Relaxed crystal structures

CsFeAl2 (P4/nmm), relaxed in PBEsol:
{"group": "P4/nmm", "origin": 1, "cell": {"a": 4.014, "c": 13.965}, "sites": [["Fe", "2c", 0, 0.5, 0.0022], ["Al", "4f", 0, 0, 0.0981], ["Cs", "2c", 0, 0.5, 0.3345]]}

CsFeP (P4/nmm), relaxed in PBEsol:
{"group": "P4/nmm", "origin": 1, "cell": {"a": 3.797, "c": 12.069}, "sites": [["Fe", "2a", 0, 0, 0], ["P", "2c", 0, 0.5, 0.0893], ["Cs", "2c", 0, 0.5, 0.7344]]}
